Relaxed crystal structures

FeCoNi3 (P4/mmm), relaxed in r2SCAN:
{"group": "P4/mmm", "cell": {"a": 3.496, "c": 17.69}, "sites": [["Fe", "2g", 0, 0, 0.1994], ["Fe", "2g", 0, 0, 0.4], ["Co", "4i", 0, 0.5, 0.0992], ["Ni", "1a", 0, 0, 0], ["Ni", "1c", 0.5, 0.5, 0], ["Ni", "2h", 0.5, 0.5, 0.202], ["Ni", "4i", 0, 0.5, 0.3009], ["Ni", "2h", 0.5, 0.5, 0.4004], ["Ni", "2e", 0, 0.5, 0.5]]}
